Relaxed surfaces of GaSbCd2S2 (Cmc21)

Miller indices refer to the conventional cell with roughly a = 4.2 Å, b = 21.4 Å, c = 6.9 Å. A slab's termination, or an adsorbate's site, needn't be the most stable one. Unless it was free, the lattice is the bulk crystal's, which may come from another functional.

A (110) slab (12 Cd, 6 Ga, 12 S and 6 Sb atoms), relaxed in r2SCAN+rVV10:
36
Lattice="6.905 0 0 0 10.9725 0 0 0 25.8651" pbc="T T F"
S 0.595 3.103 7.24
Sb 4.296 5.859 7.283
Cd 3.029 3.478 7.818
Ga 6.595 4.992 8.032
S 0.49 10.166 8.468
Cd 6.619 1.497 9.015
S 4.046 1.517 9.089
Cd 2.807 10.337 9.137
Ga 3.603 6.382 9.765
Sb 0.962 6.223 9.939
S 4.082 8.611 10.441
Cd 6.676 8.7 10.383
S 0.667 2.326 11.301
Cd 3.266 2.357 11.424
Sb 4.414 4.842 11.743
Ga 0.114 4.549 11.778
Cd 3.138 9.303 12.733
S 0.599 9.497 12.7
Cd 6.59 0.863 13.132
S 4.052 0.668 13.165
Sb 0.961 5.323 14.122
Ga 3.567 5.617 14.087
Cd 6.718 7.808 14.441
S 4.119 7.84 14.564
S 0.63 1.555 15.424
Cd 3.223 1.465 15.482
Sb 4.415 3.943 15.926
Ga 0.15 3.783 16.1
Cd 6.259 10.801 16.728
S 0.593 8.649 16.777
Cd 3.166 8.668 16.851
S 3.943 0 17.398
Ga 3.143 5.173 17.833
Cd 6.482 6.688 18.047
Sb 0.843 4.306 18.582
S 4.047 7.063 18.625

A (130) slab (12 Cd, 6 Ga, 12 S and 6 Sb atoms), relaxed in r2SCAN+rVV10:
36
Lattice="6.905 0 0 0 12.4825 0 0 0 22.9336" pbc="T T F"
Sb 0.791 8.247 6.665
S 0.582 4.129 7.127
S 0.467 12.478 7.208
Cd 2.942 4.117 7.841
Ga 3.078 8.395 7.756
Cd 2.769 12.386 7.9
Ga 0.211 6.161 8.169
Cd 6.773 10.274 8.336
Cd 6.643 2.089 8.372
S 4.059 1.95 8.492
Sb 4.467 6.313 8.474
S 4.084 10.321 8.529
Sb 0.961 6.152 10.706
S 0.675 2.074 10.814
S 0.603 10.454 10.836
Cd 3.272 2.046 10.961
Ga 3.57 6.33 10.962
Cd 3.14 10.317 10.972
Cd 6.592 0.037 11.962
Ga 0.118 4.025 11.972
Cd 6.724 8.308 11.973
S 4.128 8.28 12.12
S 4.055 12.384 12.098
Sb 4.413 4.203 12.228
S 0.631 0.033 14.405
S 0.607 8.405 14.441
Sb 1.015 4.041 14.46
Cd 3.32 0.081 14.597
Cd 3.191 8.266 14.562
Ga 3.663 4.194 14.764
Cd 6.221 10.451 15.033
Cd 6.394 6.237 15.093
Ga 6.531 1.959 15.177
S 3.919 10.359 15.725
S 4.035 6.225 15.806
Sb 4.243 2.108 16.269

A (100) slab (20 Cd, 10 Ga, 20 S and 10 Sb atoms), relaxed in r2SCAN+rVV10:
60
Lattice="6.905 0 0 0 21.5378 0 0 0 22.7964" pbc="T T F"
Sb 4.3 5.09 6.779
Sb 0.848 16.448 6.779
S 0.539 9.514 7.149
S 3.992 12.023 7.149
S 0.608 2.343 7.198
S 4.06 19.195 7.198
Ga 6.613 4.357 7.613
Ga 3.161 17.181 7.613
Cd 3.051 2.824 7.694
Cd 2.877 9.922 7.715
Cd 6.33 11.616 7.715
Cd 6.503 18.714 7.694
Ga 3.634 6.05 9.143
Ga 0.182 15.488 9.143
S 4.029 1.13 9.311
Cd 6.573 1.237 9.281
Sb 0.988 5.889 9.274
S 4.106 8.368 9.303
Cd 6.71 8.392 9.301
Cd 3.258 13.146 9.301
S 0.653 13.17 9.303
Sb 4.44 15.649 9.274
Cd 3.121 20.301 9.281
S 0.576 20.407 9.311
S 0.649 2.345 11.398
Cd 3.251 2.39 11.398
Ga 0.109 4.623 11.398
Sb 4.405 4.911 11.398
Cd 3.152 9.475 11.398
S 0.606 9.672 11.398
S 4.058 11.866 11.398
Cd 6.605 12.063 11.398
Sb 0.953 16.627 11.398
Ga 3.562 16.914 11.398
Cd 6.703 19.148 11.398
S 4.101 19.192 11.398
S 4.029 1.13 13.485
Cd 6.573 1.237 13.516
Sb 0.988 5.889 13.523
S 4.106 8.368 13.494
Cd 6.71 8.392 13.495
Cd 3.258 13.146 13.495
S 0.653 13.17 13.494
Sb 4.44 15.649 13.523
Cd 3.121 20.301 13.516
S 0.576 20.407 13.485
Ga 3.634 6.05 13.654
Ga 0.182 15.488 13.654
Cd 3.051 2.824 15.103
Cd 2.877 9.922 15.082
Cd 6.33 11.616 15.082
Cd 6.503 18.714 15.103
Ga 6.613 4.357 15.184
Ga 3.161 17.181 15.184
S 0.608 2.343 15.599
S 0.539 9.514 15.647
S 3.992 12.023 15.647
S 4.06 19.195 15.599
Sb 4.3 5.09 16.017
Sb 0.848 16.448 16.017

A (010) slab (4 Cd, 2 Ga, 4 S and 2 Sb atoms), relaxed in r2SCAN+rVV10:
12
Lattice="4.2082 0 0 0 6.905 0 0 0 22.921" pbc="T T F"
S 0 3.993 7.012
Cd 0 6.247 7.89
Cd 2.104 3.3 8.256
S 2.104 0.654 8.475
Ga 2.104 0.097 10.781
Sb 2.104 4.377 10.863
Sb 0 0.925 12.058
Ga 0 3.549 12.14
S 0 4.107 14.446
Cd 0 6.752 14.665
Cd 2.104 2.794 15.031
S 2.104 0.541 15.909

A (150) slab (16 Cd, 8 Ga, 16 S and 8 Sb atoms), relaxed in r2SCAN+rVV10:
48
Lattice="6.905 0 0 0 15.0549 0 0 0 26.1324" pbc="T T F"
S 0.609 1.31 7.168
Sb 0.778 5.455 7.636
Cd 3.001 1.02 7.821
S 4.008 13.805 7.779
Cd 6.287 14.533 8.297
Ga 0.211 3.082 8.622
Ga 3.069 5.327 8.726
Sb 4.449 3.131 8.888
S 0.493 9.396 9.171
Cd 6.781 6.989 9.776
Cd 2.809 9.175 9.815
S 4.085 6.996 9.951
S 0.634 13.405 10.218
Cd 3.244 13.372 10.158
Cd 6.602 11.06 10.838
S 4.044 11.037 10.892
Sb 0.947 2.404 11.065
Ga 3.558 2.54 11.309
Ga 0.108 0.021 11.781
Sb 4.395 0.141 11.936
S 0.59 6.536 12.243
Cd 3.133 6.407 12.321
Cd 6.707 4.157 12.841
S 4.113 4.135 12.932
S 0.66 10.568 13.2
Cd 3.255 10.546 13.291
Cd 6.586 8.297 13.811
S 4.042 8.168 13.89
Sb 0.942 14.562 14.196
Ga 3.561 14.682 14.351
Ga 0.105 12.164 14.824
Sb 4.4 12.3 15.068
S 0.592 3.667 15.24
Cd 3.149 3.644 15.294
S 4.087 1.298 15.914
Cd 6.696 1.331 15.975
S 0.633 7.708 16.181
Cd 6.262 5.529 16.317
Cd 3.328 7.715 16.356
S 3.945 5.308 16.962
Sb 0.997 11.573 17.244
Ga 6.521 9.377 17.406
Ga 3.664 11.621 17.51
Cd 2.834 0.17 17.835
Cd 6.454 13.683 18.312
S 0.556 0.899 18.354
Sb 4.231 9.249 18.496
S 4.061 13.394 18.965

A (190) slab (20 Cd, 10 Ga, 20 S and 10 Sb atoms), relaxed in r2SCAN+rVV10:
60
Lattice="6.905 0 0 0 21.7847 0 0 0 22.9535" pbc="T T F"
Sb 0.846 16.299 6.798
Sb 4.337 13.507 7.011
S 4.01 5.934 7.157
S 0.618 8.548 7.245
S 4.009 20.554 7.272
S 0.546 1.395 7.415
Ga 6.816 14.029 7.578
Ga 3.179 15.715 7.725
Cd 3.023 8.122 7.781
Cd 2.887 0.862 7.898
Cd 6.286 6.481 7.854
Cd 6.31 21.065 7.946
Ga 0.094 9.743 9.146
Sb 0.961 12.24 9.143
Ga 3.573 12.425 9.295
Cd 6.762 17.037 9.3
S 4.065 2.467 9.429
S 0.656 4.945 9.441
Cd 3.272 4.909 9.36
Sb 4.391 9.912 9.371
S 4.112 17.061 9.352
Cd 3.159 19.463 9.375
Cd 6.628 2.544 9.5
S 0.597 19.517 9.544
Ga 0.114 6.102 11.413
Sb 0.936 8.608 11.375
Cd 6.728 13.45 11.357
S 4.119 13.451 11.351
Cd 3.145 15.837 11.382
Ga 3.567 8.693 11.541
S 0.598 15.916 11.493
S 4.051 20.664 11.46
S 0.666 1.345 11.603
Cd 3.276 1.346 11.597
Sb 4.389 6.188 11.578
Cd 6.597 20.744 11.571
S 4.049 17.063 13.409
S 4.108 9.851 13.512
S 0.613 12.329 13.525
Cd 3.175 12.252 13.454
Sb 0.939 4.884 13.583
Cd 6.724 9.886 13.594
Cd 6.611 17.118 13.579
S 0.66 19.519 13.601
Ga 0.12 2.371 13.658
Cd 3.309 19.544 13.653
Sb 4.414 2.556 13.81
Ga 3.546 5.053 13.808
Cd 2.857 15.515 15.007
Cd 2.834 8.315 15.099
Cd 6.339 13.934 15.056
Cd 6.475 6.674 15.173
Ga 6.631 20.866 15.228
Ga 3.363 0.767 15.375
S 3.999 13.4 15.538
S 4.071 6.248 15.708
S 0.556 16.027 15.681
S 0.557 8.862 15.796
Sb 0.884 1.289 15.943
Sb 4.298 20.281 16.156
